Relaxed structures: amorphous SiO2/HfO2 with an oxide layer of 50% Ga and 50% Pr

Each slab has the added oxide between SiO2 below and HfO2 above. Learned potentials melted, quenched and relaxed it. DFT then relaxed only its middle, for up to 12 steps.

A slab (Ga4Hf24O108Pr4Si24), relaxed in r2SCAN:
164
Lattice="10.5 0 0 0 10.5 0 0 0 29" pbc="T T F"
O 8.869 8.301 5.228
O 10.175 5.834 5.349
O 0.759 0.532 5.486
O 0.396 3.266 5.531
O 6.502 7.397 5.475
O 6.655 10.052 5.478
O 6.299 2.237 5.615
O 8.28 4 5.63
O 0.887 8.255 5.79
Si 10.03 7.358 5.916
Si 7.415 8.677 5.873
Si 9.808 4.388 6.024
O 5.803 4.938 6.027
Si 6.811 3.659 6.221
Si 0.844 1.93 6.336
Si 6.358 0.833 6.459
Si 0.954 9.727 6.471
Si 6.037 6.415 6.671
O 2.39 1.992 6.899
O 2.43 9.941 7.139
O 4.859 0.7 7.176
O 4.779 7.23 7.312
O 7.738 0.859 7.358
O 10.222 1.77 7.536
O 9.678 7.114 7.479
O 7.6 8.695 7.515
O 10.159 9.803 7.493
Si 3.263 0.778 7.61
O 9.866 4.404 7.639
O 6.827 3.411 7.818
O 7.197 6.24 7.829
Si 9.21 0.554 8.005
Si 8.287 7.394 8.248
O 2.878 5.903 8.38
O 4.265 3.652 8.637
Si 3.914 7.117 8.656
Si 0.016 3.699 8.868
O 1.581 3.666 8.85
Si 5.851 3.371 9.09
O 3.209 0.96 9.194
Si 2.992 4.504 9.177
O 3.128 8.248 9.512
O 9.092 0.237 9.579
O 6.014 1.84 9.599
O 8.503 8.035 9.667
O 4.893 6.382 9.762
O 9.61 3.729 10.131
O 6.497 4.451 10.091
Si 8.539 9.446 10.47
Si 3.203 0.818 10.821
O 2.975 4.64 10.774
Si 5.897 5.789 10.915
O 7.045 10.02 10.898
Si 6.235 0.995 10.971
O 9.869 6.174 11.223
Si 2.697 8.447 11.164
O 2.328 10.043 11.209
O 4.72 0.546 11.386
O 2.548 2.158 11.421
O 6.813 6.986 11.403
Si 9.794 4.602 11.605
O 1.305 7.738 11.607
O 9.454 8.975 11.698
Si 2.319 3.689 11.938
O 7.012 1.882 12.006
O 0.751 4.05 12.013
Si 10.255 7.535 12.112
O 3.909 8.063 12.124
O 5.488 4.912 12.244
O 8.584 4.24 12.54
Ga 6.882 3.607 12.597
Pr 6.022 8.459 12.947
O 3.001 3.933 13.356
O 9.86 7.291 13.629
O 6.224 3.343 14.237
O 6.352 6.852 14.514
O 0.539 2.98 14.602
Pr 4.802 5.156 14.655
Ga 2.3 3.089 14.897
O 7.123 9.402 14.905
O 3.249 1.593 15.178
O 8.703 2.195 15.365
Pr 8.466 7.122 15.49
Hf 8.199 0.233 15.792
Si 9.995 3.196 15.774
Ga 7.018 2.991 15.876
O 2.809 4.391 16.092
O 9.278 4.64 16.078
O 9.583 9.437 16.144
O 6.208 1.272 16.214
O 6.09 4.472 16.422
Ga 4.407 1.609 16.498
O 0.096 2.826 17.263
O 8.071 0.296 17.84
O 7.994 8.097 17.773
O 3.966 0.364 17.867
O 4.388 2.917 17.883
O 7.69 2.99 17.917
O 3.975 8.191 17.898
Pr 5.959 9.405 17.851
O 0.865 8.148 17.999
O 0.815 0.201 18.119
Hf 2.622 4.378 18.105
O 0.776 5.317 18.127
O 4.303 5.505 18.145
O 7.762 5.531 18.168
Hf 9.425 4.313 18.287
Hf 9.661 9.375 18.26
Hf 6.03 4.306 18.435
Hf 2.439 9.391 18.48
O 2.336 2.761 19.334
Hf 0.685 1.593 19.533
Hf 7.75 1.608 19.492
Hf 4.274 1.613 19.554
Hf 0.785 6.802 19.579
Hf 4.251 6.94 19.58
Hf 7.787 6.958 19.572
O 6.023 8.001 19.635
O 9.532 2.786 19.683
O 5.987 0.304 19.819
O 6.007 2.788 19.839
O 9.557 8.022 19.803
O 9.468 0.24 19.978
O 2.569 0.285 20.043
O 2.54 5.52 19.979
O 9.537 5.508 20.019
O 2.491 8.064 19.978
O 6.012 5.553 20.068
O 0.759 1.415 21.665
O 4.262 1.411 21.664
O 7.767 1.414 21.668
O 0.762 6.666 21.677
O 4.264 6.661 21.673
O 7.77 6.663 21.672
O 0.766 4.139 21.872
O 4.262 4.135 21.862
O 7.767 4.137 21.867
O 0.766 9.386 21.864
O 4.267 9.384 21.858
O 7.771 9.386 21.862
Hf 2.517 0.001 22.144
Hf 6.018 0.001 22.147
Hf 9.518 0.005 22.15
Hf 2.515 5.253 22.16
Hf 6.015 5.252 22.153
Hf 9.516 5.255 22.161
Hf 4.263 2.663 23.249
Hf 0.764 2.663 23.254
Hf 7.765 2.666 23.254
Hf 0.767 7.919 23.259
Hf 4.268 7.917 23.254
Hf 7.769 7.918 23.255
O 2.512 1.37 23.615
O 6.014 1.37 23.62
O 9.514 1.373 23.625
O 2.517 6.624 23.631
O 6.02 6.622 23.625
O 9.516 6.625 23.634
O 2.516 3.812 23.687
O 6.011 3.812 23.677
O 9.514 3.814 23.686
O 2.52 9.067 23.678
O 6.018 9.064 23.676
O 9.518 9.069 23.682

A slab (Ga4Hf24O108Pr4Si24), relaxed in r2SCAN:
164
Lattice="10.5 0 0 0 10.5 0 0 0 29" pbc="T T F"
O 4.819 0.511 5.394
O 5.513 8.206 5.545
O 2.461 5.691 5.557
O 10.147 10.12 5.633
O 2.208 0.648 5.721
O 3.628 3.132 5.748
O 5.112 5.533 5.734
O 7.657 6.452 5.699
O 1.726 8.403 5.66
O 7.354 10.024 5.661
O 10.402 6.494 5.927
Si 5.764 9.775 5.989
Si 3.611 1.467 6.07
Si 6.106 6.777 6.137
Si 1.202 9.896 6.14
Si 3.704 4.766 6.16
Si 1.471 6.856 6.195
Si 8.765 9.824 6.478
Si 8.962 6.721 6.669
O 8.879 8.307 7.074
O 5.441 9.821 7.596
O 8.666 0.412 7.668
O 3.866 1.414 7.67
O 6.324 6.992 7.743
O 1.096 9.805 7.744
O 8.414 3.063 7.815
O 3.632 4.993 7.781
O 1.766 6.825 7.804
O 8.94 5.704 7.949
Si 5.03 0.634 8.487
O 6.371 1.542 8.537
Si 7.987 1.631 8.465
Si 3.048 6.274 8.625
Si 8.961 4.293 8.745
O 4.09 7.516 8.824
O 0.04 3.918 9.106
Si 5.673 7.419 9.191
Si 0.73 10.231 9.229
O 0.562 1.335 9.44
O 9.907 9.299 9.401
O 2.534 3.045 9.646
O 4.317 0.198 9.848
Si 0.946 2.835 9.926
O 7.864 4.351 9.94
O 8.388 1.326 10.107
O 5.106 3.851 10.147
O 2.924 5.586 10.085
O 6.016 8.777 10.053
O 6.002 6.224 10.22
Si 3.522 4.095 10.402
O 1.773 9.705 10.37
Si 9.832 8.166 10.531
Si 6.431 4.724 10.614
O 0.431 6.986 10.716
O 8.378 7.587 10.758
Si 5.276 9.946 10.908
O 6.195 0.756 11.358
O 0.74 3.15 11.535
Si 7.857 0.818 11.598
O 10.233 9.147 11.865
Si 1.277 9.623 11.919
O 3.243 3.935 11.999
O 6.656 4.488 12.187
O 4.563 9.52 12.278
O 7.837 9.855 12.388
Ga 0.52 6.842 12.534
Ga 8.047 8.017 12.494
O 1.565 0.496 12.639
Si 1.758 3.772 12.64
O 1.922 8.335 12.786
O 8.16 1.768 12.873
O 6.401 7.505 13.031
O 1.285 5.275 13.175
O 9.415 7.065 13.431
Si 6.376 4.105 13.74
Ga 3.442 8.972 13.653
Pr 5.892 0.586 13.849
O 5.581 2.755 14.007
O 1.984 2.973 14.03
O 5.32 5.317 14.226
Ga 2.038 1.141 14.278
Si 5.692 6.91 14.304
O 4.165 7.507 14.486
O 3.538 0.061 14.585
O 7.738 4.196 14.643
Pr 9.01 2.077 15.147
Pr 2.721 5.562 15.139
O 0.732 0.749 15.5
Pr 9.14 5.989 15.572
O 6.614 7.131 15.568
O 7.127 0.482 15.733
O 1.124 7.071 15.768
O 10.397 3.822 15.956
O 5.092 5.551 17.321
O 8.265 8.124 17.256
Hf 1.354 0.39 17.392
O 2.382 2.222 17.355
O 5.169 2.212 17.366
O 7.74 2.448 17.358
O 2.429 5.227 17.357
O 2.571 9.136 17.407
O 7.682 5.47 17.499
O 5.564 9.203 17.505
Hf 6.368 0.59 17.561
O 10.425 5.782 17.647
Hf 6.362 7.287 17.596
Hf 0.895 3.787 17.717
Hf 6.243 3.93 17.819
Hf 1.039 7.569 17.76
O 0.036 9.412 17.904
O 10.394 1.718 17.978
Hf 3.658 5.586 18.947
Hf 8.868 8.898 18.939
Hf 3.876 9.17 18.945
Hf 3.652 2.151 18.957
Hf 8.83 2.271 19.034
O 7.824 0.328 19.108
Hf 8.977 5.7 19.064
O 4.796 7.343 19.058
O 4.87 0.458 19.16
O 9.999 3.908 19.221
O 4.811 3.883 19.262
O 2.294 7.262 19.345
O 2.294 0.417 19.363
O 10.101 7.406 19.406
O 2.251 3.815 19.468
O 7.457 3.853 19.495
O 7.469 7.324 19.478
O 3.405 2.097 21.091
O 8.657 2.098 21.108
O 3.4 5.596 21.09
O 8.653 5.601 21.108
O 3.406 9.11 21.092
O 8.661 9.107 21.109
O 0.875 2.098 21.295
O 6.131 2.1 21.301
O 0.872 5.597 21.291
O 6.127 5.601 21.294
O 0.878 9.099 21.296
O 6.133 9.102 21.3
Hf 1.992 0.35 21.577
Hf 7.247 0.351 21.594
Hf 1.989 3.848 21.574
Hf 7.243 3.85 21.59
Hf 1.987 7.348 21.573
Hf 7.242 7.351 21.591
Hf 4.652 2.099 22.681
Hf 9.909 2.095 22.691
Hf 4.651 5.599 22.679
Hf 9.907 5.596 22.69
Hf 4.655 9.103 22.679
Hf 9.911 9.098 22.692
O 3.358 3.851 23.048
O 3.358 7.352 23.042
O 0.559 0.347 23.112
O 5.801 0.35 23.113
O 8.616 0.35 23.07
O 3.361 0.354 23.052
O 0.554 3.846 23.109
O 8.611 3.849 23.064
O 5.798 3.852 23.109
O 0.554 7.344 23.107
O 5.797 7.35 23.11
O 8.612 7.35 23.065

A slab (Ga4Hf24O108Pr4Si24), relaxed in r2SCAN:
164
Lattice="10.5 0 0 0 10.5 0 0 0 29" pbc="T T F"
O 3.032 5.545 5.249
O 3.666 2.724 5.325
O 1.016 7.548 5.283
O 8.821 7.913 5.55
O 10.329 9.98 5.474
O 4.324 0.111 5.71
O 6.169 8.656 5.673
O 1.853 0.997 5.856
O 6.963 6.157 5.913
Si 2.386 6.914 5.93
O 3.54 8.05 5.911
O 9.912 2.078 5.97
Si 3.625 4.202 6.015
Si 10.304 8.427 5.952
Si 3.38 1.358 6.177
Si 7.364 7.682 6.217
Si 0.332 0.782 6.292
Si 4.714 9.126 6.255
O 7.902 3.769 6.402
O 5.187 4.408 6.382
O 10.488 4.592 6.694
Si 9.413 3.357 6.837
Si 6.7 4.818 6.759
O 2.556 3.998 7.238
O 1.871 6.428 7.414
Si 1.29 4.928 7.65
O 10.494 8.426 7.582
O 3.558 1.579 7.784
O 7.48 7.823 7.816
O 0.295 0.471 7.896
O 4.841 9.188 7.856
O 9.469 2.91 8.398
O 6.757 5.049 8.371
Si 10.331 9.633 8.671
O 4.723 3.605 8.998
O 0.879 4.56 9.165
Si 4.122 2.041 9.265
Si 7.754 8.34 9.303
Si 5.159 9.741 9.329
O 8.889 9.555 9.37
O 5.219 0.84 9.464
Si 5.564 4.946 9.488
O 4.5 6.221 9.531
Si 10.125 3.641 9.718
O 0.963 9.541 9.779
O 6.551 9.184 9.898
O 8.108 7.12 10.247
O 4.1 8.914 10.2
O 9.017 4.675 10.253
Si 3.88 7.346 10.561
O 3.207 1.824 10.663
O 10.459 2.519 10.78
O 6.465 5.043 10.847
O 2.274 7.411 10.779
Si 7.996 5.651 10.981
Si 1.462 8.794 11.118
Pr 9.119 0.835 11.443
O 7.118 1.605 11.504
O 0.138 8.355 11.881
O 2.271 9.993 11.881
O 4.582 7.041 11.972
Si 2.992 0.956 12.114
O 8.489 5.959 12.475
O 4.424 0.731 12.839
Ga 6.045 1.603 12.905
O 8.443 9.411 13.14
O 2.046 1.624 13.316
Hf 9.386 7.624 13.272
Si 4.157 6.823 13.502
O 8.953 1.459 13.729
O 5.85 3.231 13.72
O 2.753 6.083 13.773
O 5.401 5.952 14.105
O 3.925 8.26 14.245
Si 8.289 0.081 14.296
O 6.679 0.424 14.353
O 0.417 7.868 14.553
Si 5.403 4.392 14.713
Ga 2.131 8.277 14.811
Si 1.908 1.187 14.921
O 8.654 6.811 14.961
Pr 8.918 3.631 15.105
O 0.377 4.712 15.076
O 2.277 10.094 15.054
O 3.978 4.197 15.443
Hf 2.16 5.18 15.534
Pr 4.841 10.156 15.516
O 0.504 1.693 15.57
O 9.136 10 15.562
O 6.725 4.657 15.666
Ga 7.027 6.535 15.695
O 3.092 1.764 15.877
O 6.249 8.15 16.021
O 2.287 7.071 16.355
O 8.085 1.857 16.513
Ga 9.68 0.939 16.6
Pr 9.926 7.808 16.828
O 2.011 4.229 17.407
O 5.181 1.418 17.517
O 7.946 6.588 17.45
Hf 3.479 2.758 17.637
O 8.436 4.025 17.685
O 5.118 3.93 17.825
O 1.47 9.098 17.767
O 4.724 9.309 17.779
O 4.838 6.733 17.879
O 8.239 9.165 17.866
Hf 6.853 2.776 17.974
Hf 3.139 7.888 18.144
Hf 6.542 7.945 18.133
O 10.144 0.849 18.38
O 10.391 6.257 18.616
O 2.974 1.195 18.886
Hf 8.528 5.319 19.149
Hf 4.928 0.195 19.224
O 6.947 1.247 19.283
Hf 1.353 4.982 19.262
Hf 4.969 5.295 19.321
Hf 1.354 10.372 19.255
Hf 8.49 10.389 19.338
O 2.859 6.421 19.393
O 6.707 6.473 19.583
O 3.234 3.859 19.692
O 6.732 3.95 19.732
O 10.176 3.998 19.822
O 3.166 9.258 19.769
O 6.53 9.289 19.752
O 10.183 9.3 19.865
O 1.413 5.139 21.414
O 4.923 5.139 21.41
O 8.419 5.138 21.414
O 1.417 10.392 21.414
O 4.924 10.394 21.409
O 8.427 10.388 21.418
O 1.417 2.615 21.603
O 4.92 2.617 21.603
O 8.418 2.61 21.603
O 1.422 7.867 21.605
O 4.926 7.869 21.594
O 8.428 7.864 21.605
Hf 3.168 3.735 21.896
Hf 6.671 3.735 21.897
Hf 10.167 3.733 21.896
Hf 3.175 8.986 21.892
Hf 6.678 8.986 21.892
Hf 10.174 8.987 21.903
Hf 8.42 1.15 22.998
Hf 1.42 1.15 22.995
Hf 4.922 1.151 22.992
Hf 1.418 6.401 22.994
Hf 4.921 6.404 22.987
Hf 8.421 6.399 22.996
O 3.169 2.303 23.423
O 6.669 2.304 23.427
O 10.168 2.302 23.423
O 3.169 5.114 23.36
O 6.672 5.113 23.366
O 10.169 5.11 23.366
O 3.175 7.553 23.417
O 6.669 7.554 23.418
O 10.171 7.551 23.43
O 3.176 10.362 23.36
O 6.672 10.363 23.361
O 10.175 10.361 23.375

A slab (Ga4Hf24O108Pr4Si24), relaxed in r2SCAN:
164
Lattice="10.5 0 0 0 10.5 0 0 0 29" pbc="T T F"
O 9.397 2.346 5.21
O 0.727 4.237 5.243
O 8.346 4.826 5.217
Si 9.644 3.925 5.612
O 1.41 1.772 5.68
O 10.32 10.194 5.701
O 6.551 6.678 5.823
O 3.377 3.662 5.887
Si 10.37 1.303 5.996
Si 1.814 3.294 6.09
O 2.364 9.515 6.205
Si 7.235 5.285 6.333
O 4.699 8.564 6.429
O 6.019 4.172 6.479
O 4.219 6.012 6.748
Si 0.819 9.331 6.656
Si 5.361 7.169 6.815
Si 4.443 4.417 6.871
O 0.429 7.787 6.984
O 9.6 4.135 7.199
Si 3.451 9.07 7.333
O 9.992 1.498 7.577
O 1.483 3.366 7.688
O 7.773 5.666 7.843
O 2.749 7.837 8.171
O 0.869 9.965 8.156
Si 0.24 4.218 8.317
Si 1.226 7.245 8.332
O 5.928 7.349 8.343
O 4.053 10.207 8.336
O 4.112 3.984 8.396
O 0.948 5.666 8.429
Si 10.428 0.563 8.831
O 6.44 0.677 8.956
Si 7.144 6.493 9.102
Si 4.893 0.47 9.46
O 9.01 0.228 9.64
O 10.321 3.594 9.73
O 0.735 7.824 9.776
O 0.877 1.199 9.944
Si 3.788 3.481 9.887
O 8.066 7.51 9.907
Si 7.605 1.051 10.007
O 4.395 1.949 9.969
O 7.749 2.645 10.114
O 6.785 5.204 10.098
O 2.259 3.356 10.321
Si 0.846 2.683 10.632
O 4.921 9.922 10.693
O 4.225 4.682 10.896
Si 7.425 4.002 10.97
Si 1.2 7.622 11.327
O 7.221 0.362 11.45
O 2.64 6.881 11.382
O 8.833 4.501 11.617
Pr 8.774 8.772 11.637
O 10.35 6.75 11.883
Si 3.687 5.754 11.996
Si 5.877 9.969 12.005
O 1.022 9.031 12.077
O 0.577 2.432 12.167
O 6.442 3.557 12.184
O 6.64 8.654 12.487
Si 9.329 5.665 12.579
O 5.05 6.476 12.558
O 7.944 6.528 12.949
O 4.95 0.114 13.115
O 2.804 5.063 13.131
Pr 1.269 0.621 13.318
Si 6.358 6.499 13.53
Si 6.544 3.464 13.819
O 9.553 10.382 13.765
O 10.13 5.159 13.883
O 7.983 2.92 14.238
O 6.268 5.027 14.338
O 5.406 2.61 14.55
Ga 1.984 4.615 14.617
Ga 4.774 0.943 14.673
O 6.158 7.452 14.842
O 9.763 8.005 14.806
O 1.181 2.927 14.898
O 2.97 1.077 14.976
Si 9.692 9.576 15.149
Ga 10.046 6.349 15.36
Pr 9.534 3.211 15.718
O 3.49 4.2 15.735
O 0.618 10.14 15.784
O 8.631 5.392 16.043
O 1.088 5.554 15.994
Ga 2.694 2.575 16.064
O 5.264 10.368 16.094
O 8.437 9.792 16.226
Hf 6.477 8.747 16.267
Pr 5.083 5.387 16.884
O 4.916 8.132 17.496
Hf 1.359 0.235 17.567
O 3.231 1.349 17.606
O 10.138 1.553 17.587
O 1.773 3.289 17.642
O 7.274 7.329 17.569
O 7.2 1.798 17.658
O 10.273 6.838 17.803
O 3.128 6.138 17.923
Hf 8.446 5.722 17.982
Hf 1.314 5.377 18.117
O 6.644 9.862 18.148
Hf 4.608 10.352 18.131
Hf 8.502 0.251 18.224
O 2.714 9.379 18.242
O 9.854 4.261 18.268
O 6.979 4.503 18.334
O 10.466 9.691 18.449
O 4.684 3.679 18.553
Hf 6.494 2.756 19.153
Hf 3.469 7.678 19.233
Hf 10.483 2.703 19.323
Hf 3.098 2.762 19.254
Hf 10.095 8.019 19.424
Hf 6.589 8.166 19.392
O 1.496 1.318 19.662
O 4.935 1.384 19.663
O 1.474 6.937 19.744
O 8.411 9.222 19.654
O 8.605 1.661 19.783
O 1.556 4.094 19.828
O 5.143 6.621 19.794
O 8.511 6.668 19.833
O 4.85 9.195 19.802
O 3.264 2.581 21.428
O 6.764 2.582 21.429
O 10.258 2.584 21.43
O 3.264 7.832 21.44
O 6.765 7.834 21.441
O 10.257 7.836 21.442
O 3.266 0.054 21.625
O 6.767 0.054 21.628
O 10.265 0.056 21.628
O 3.266 5.307 21.631
O 6.768 5.307 21.633
O 10.267 5.309 21.636
Hf 1.516 1.17 21.911
Hf 5.017 1.169 21.911
Hf 8.515 1.172 21.914
Hf 1.516 6.422 21.925
Hf 5.018 6.421 21.925
Hf 8.516 6.425 21.928
Hf 3.266 3.832 23.014
Hf 6.767 3.831 23.016
Hf 10.266 3.833 23.017
Hf 3.266 9.088 23.02
Hf 6.766 9.087 23.023
Hf 10.265 9.089 23.024
O 1.515 2.539 23.382
O 5.016 2.538 23.383
O 8.514 2.539 23.389
O 1.52 4.979 23.448
O 5.016 4.978 23.447
O 8.518 4.98 23.449
O 1.513 7.793 23.395
O 5.015 7.792 23.397
O 8.513 7.793 23.403
O 1.517 10.235 23.442
O 5.015 10.234 23.443
O 8.516 10.236 23.445

A slab (Ga4Hf24O108Pr4Si24), relaxed in r2SCAN:
164
Lattice="10.5 0 0 0 10.5 0 0 0 29" pbc="T T F"
O 9.19 0.723 5.185
O 6.332 1.3 5.164
O 3.861 0.31 5.328
O 1.359 10.039 5.411
O 3.289 8.157 5.591
O 3.444 5.372 5.744
Si 7.74 1.018 5.938
Si 4.929 1.329 6.018
Si 2.856 9.693 5.973
Si 10.483 0.13 6.056
O 4.402 2.863 6.098
Si 3.821 6.833 6.37
O 5.456 6.79 6.387
O 1.947 3.514 6.743
Si 3.469 4.04 6.693
O 7.414 4.981 6.657
O 7.447 10.14 6.72
O 8.003 7.577 6.753
O 0.426 1.409 6.926
O 7.867 2.301 6.925
O 9.841 3.925 6.891
O 9.927 9.384 6.929
Si 6.879 6.454 7.082
Si 0.567 2.962 7.317
Si 8.284 3.799 7.353
Si 8.409 9.022 7.358
O 5.157 0.792 7.552
O 3.045 9.826 7.604
O 3.082 6.84 7.848
O 3.98 4.497 8.198
O 5.314 8.679 8.372
Si 4.472 10.071 8.377
O 6.716 6.516 8.701
O 0.556 2.949 8.935
O 8.104 3.951 8.945
O 8.279 9.181 8.95
Si 3.46 5.846 9.054
Si 5.765 7.541 9.491
O 1.71 0.753 9.653
O 4.012 10.143 9.909
O 2.173 5.878 10.041
O 4.568 6.591 9.987
O 6.486 0.371 10.112
O 1.758 8.634 10.076
Si 0.899 2.02 10.215
Si 7.467 9.606 10.284
Si 7.696 3.894 10.482
Si 2.479 10.071 10.46
O 6.579 8.292 10.69
O 6.612 2.739 10.772
Si 1.679 7.232 10.886
O 10.154 1.394 11.049
O 4.242 1.969 11.031
Si 5.767 1.419 11.163
O 1.797 2.969 11.208
O 7.227 5.328 11.21
O 0.259 6.737 11.484
O 8.525 9.864 11.495
O 8.836 3.7 11.678
Si 3.223 2.785 11.968
O 2.549 10.367 12.008
O 2.559 7.42 12.248
Si 9.54 0.513 12.265
O 3.833 4.256 12.293
O 5.748 0.673 12.605
Si 7.89 4.685 12.619
Pr 9.358 7.907 12.858
O 10.491 9.965 13.062
O 8.661 1.385 13.264
Pr 1.87 5.44 13.254
O 6.679 4.006 13.399
O 2.787 2.315 13.47
O 8.767 5.611 13.61
Ga 5.013 4.548 13.784
Pr 2.301 9.162 13.86
O 4.777 8.915 14.034
Si 5.391 10.413 14.02
O 4.074 6.053 14.205
O 0.631 7.383 14.422
O 6.822 10.478 14.779
O 4.252 0.76 14.852
O 8.165 7.852 14.903
Si 3.475 2.19 14.964
Hf 8.271 1.637 15.213
O 4.417 3.486 15.211
Ga 8.199 6.074 15.369
O 9.833 2.72 15.549
O 1.456 4.944 15.513
O 6.44 5.678 15.658
O 6.822 2.766 15.82
Hf 4.657 7.18 15.757
Ga 7.447 9.134 15.915
O 2.278 2.055 16.013
O 2.766 7.757 15.997
Ga 0.937 3.276 16.154
Hf 1.029 6.77 16.346
O 8.751 10.437 16.424
O 9.501 5.722 16.624
O 5.726 8.772 16.619
Hf 6.052 4.154 17.052
O 4.633 6.094 17.418
O 0.284 8.339 17.695
O 7.846 8.275 17.924
O 7.79 3.108 18.017
O 0.472 3.43 17.959
O 4.518 3.518 18.164
Hf 9.353 9.718 18.243
Hf 9.24 4.5 18.294
O 1.584 6.069 18.279
O 7.228 5.469 18.491
Hf 5.93 9.403 18.518
O 4.84 0.431 18.707
O 7.481 0.071 18.95
O 2.344 1.076 19.144
O 9.864 0.886 19.15
Pr 3.638 5.731 19.404
Hf 4.101 2.066 19.479
Hf 0.882 2.199 19.544
Hf 7.825 7.035 19.547
Hf 0.723 7.389 19.512
Hf 7.821 1.933 19.617
O 9.598 5.983 19.585
O 6.048 8.093 20.001
O 9.451 8.515 20.025
O 6.047 2.757 20.141
O 9.407 3.241 20.079
O 2.536 3.469 20.113
O 2.494 7.963 20.065
O 0.749 1.841 21.708
O 4.246 1.841 21.71
O 7.748 1.841 21.709
O 0.75 7.092 21.712
O 4.247 7.091 21.713
O 7.745 7.093 21.713
O 0.747 4.362 21.901
O 4.247 4.363 21.906
O 7.748 4.363 21.904
O 0.747 9.612 21.904
O 4.25 9.615 21.902
O 7.746 9.613 21.907
Hf 2.496 3.245 22.194
Hf 5.997 3.246 22.194
Hf 9.497 3.245 22.193
Hf 2.498 8.495 22.197
Hf 5.996 8.494 22.199
Hf 9.497 8.495 22.198
Hf 0.748 0.58 23.29
Hf 4.249 0.58 23.291
Hf 7.748 0.578 23.292
Hf 0.748 5.828 23.291
Hf 4.246 5.829 23.294
Hf 7.747 5.829 23.292
O 2.496 1.869 23.666
O 5.998 1.863 23.661
O 9.497 1.865 23.662
O 2.494 4.678 23.72
O 5.998 4.674 23.723
O 9.498 4.675 23.721
O 2.497 7.119 23.669
O 5.994 7.114 23.669
O 9.497 7.116 23.666
O 2.498 9.929 23.719
O 5.996 9.923 23.728
O 9.498 9.925 23.724

A slab (Ga4Hf24O108Pr4Si24), relaxed in r2SCAN:
164
Lattice="10.5 0 0 0 10.5 0 0 0 29" pbc="T T F"
O 3.067 4.83 5.197
O 5.625 4.54 5.316
O 4.667 7.1 5.265
O 2.52 8.545 5.392
O 5.421 1.825 5.577
O 1.335 2.779 5.606
O 0.708 10.421 5.649
Si 4.436 5.567 5.71
O 0.04 7.7 5.726
O 4.965 9.688 5.709
O 9.241 5.176 5.837
Si 4.02 8.399 6.001
O 3.071 0.876 6.098
O 7.597 3.036 6.075
Si 1.106 8.886 6.109
Si 1.522 1.25 6.212
Si 5.995 3.208 6.181
Si 2.011 4.146 6.238
Si 4.64 0.647 6.343
Si 10.241 6.297 6.504
O 1.077 5.396 6.692
Si 8.636 4.002 6.806
O 4.352 5.691 7.331
O 9.753 3.099 7.547
O 2.792 3.655 7.592
O 3.855 8.33 7.631
O 5.402 3.393 7.705
O 1.316 8.785 7.736
O 1.115 1.322 7.757
O 5.012 0.699 7.927
O 9.558 6.74 7.924
O 7.817 4.798 7.962
Si 4.153 4.334 8.19
Si 10.461 2.067 8.565
Si 2.661 8.774 8.653
Si 8.626 5.834 8.892
O 9.623 0.993 9.428
O 3.263 10.038 9.431
Si 4.848 10.485 9.375
O 7.564 6.958 9.548
O 5.922 9.247 9.486
O 0.863 2.946 9.597
O 3.991 4.608 9.764
O 2.231 7.705 9.812
O 9.434 5.07 10.044
O 5.057 6.924 10.21
Si 6.406 7.876 10.24
O 4.962 1.003 10.617
Si 4.097 5.833 10.779
O 0.293 9.45 10.755
Si 9.953 0.379 10.945
Si 1.288 2.756 11.141
Si 1.221 8.149 11.06
O 0.386 6.815 11.365
O 2.848 2.456 11.469
Si 10.187 5.359 11.47
O 0.456 1.467 11.688
O 8.622 0.32 11.783
O 0.814 4.196 11.762
O 6.673 8.221 11.776
Si 4.093 1.484 11.959
O 3.539 5.687 12.189
O 2.218 8.374 12.283
O 9.096 5.421 12.622
O 3.454 0.162 12.677
O 5.14 2.203 12.91
Pr 7.296 1.436 13.289
Si 6.194 8.47 13.327
Si 3.165 9.207 13.325
O 4.547 8.3 13.417
O 6.587 9.891 13.913
O 6.934 7.242 14.125
Ga 9.332 4.926 14.34
Pr 2.709 5.701 14.423
O 8.007 3.648 14.521
O 0.638 4.689 14.594
O 2.317 9.145 14.67
O 8.353 1.244 15.462
O 3.282 3.836 15.524
Si 7.697 7.233 15.561
O 8.647 8.562 15.653
O 8.924 6.12 15.763
Pr 1.051 2.963 16.122
Ga 4.17 2.425 16.233
Pr 0.738 8.605 16.203
O 2.705 1.297 16.414
O 5.938 2.019 16.356
Hf 7.776 2.991 16.376
O 2.169 6.689 16.431
Ga 8.268 10.18 16.386
O 6.566 6.895 16.634
O 9.542 3.761 16.95
O 9.875 10.36 17.238
O 7.204 9.803 17.881
O 7.433 4.509 18.001
Hf 9.545 5.598 18.024
O 1.674 9.56 18.035
O 1.118 4.597 18.059
O 7.94 1.82 18.233
O 4.284 2.226 18.18
O 4.339 4.906 18.192
O 4.323 7.367 18.175
O 0.806 1.838 18.315
Hf 2.632 6.158 18.33
O 4.385 10.181 18.282
Hf 6.045 6.204 18.442
O 0.377 7.188 18.416
Hf 2.661 0.852 18.452
Hf 5.979 0.942 18.464
Ga 9.656 0.95 18.723
O 8.21 7.05 18.737
Hf 7.69 8.792 19.622
Hf 0.899 3.396 19.74
Hf 7.806 3.397 19.75
Hf 4.311 3.591 19.735
Hf 0.986 8.718 19.681
Hf 4.294 8.722 19.67
O 6.061 2.354 19.93
O 9.556 4.836 19.922
O 2.566 7.526 19.914
O 6.048 7.65 19.926
O 2.624 2.327 19.977
O 9.582 9.87 19.976
O 9.58 2.297 20.081
O 2.575 4.862 20.167
O 6.108 4.889 20.185
O 2.565 10.107 20.225
O 6.145 10.181 20.163
O 0.837 3.724 21.819
O 4.334 3.722 21.82
O 7.834 3.723 21.819
O 0.835 8.974 21.817
O 4.334 8.972 21.818
O 7.835 8.973 21.816
O 0.837 1.001 22.012
O 4.336 1 22.013
O 7.835 1 22.011
O 4.335 6.249 22.015
O 7.836 6.249 22.011
O 0.836 6.25 22.012
Hf 2.585 5.136 22.304
Hf 6.085 5.136 22.303
Hf 9.586 5.136 22.303
Hf 2.585 10.387 22.302
Hf 6.085 10.387 22.301
Hf 9.586 10.388 22.3
Hf 0.836 2.472 23.401
Hf 4.336 2.472 23.403
Hf 7.836 2.472 23.402
Hf 0.836 7.723 23.402
Hf 4.337 7.722 23.403
Hf 7.836 7.722 23.399
O 2.587 1.325 23.826
O 6.086 1.326 23.826
O 9.585 1.325 23.825
O 2.583 3.767 23.779
O 6.085 3.768 23.778
O 9.585 3.765 23.775
O 2.586 6.576 23.828
O 6.087 6.577 23.826
O 9.586 6.575 23.827
O 2.583 9.017 23.776
O 6.086 9.018 23.775
O 9.584 9.016 23.773
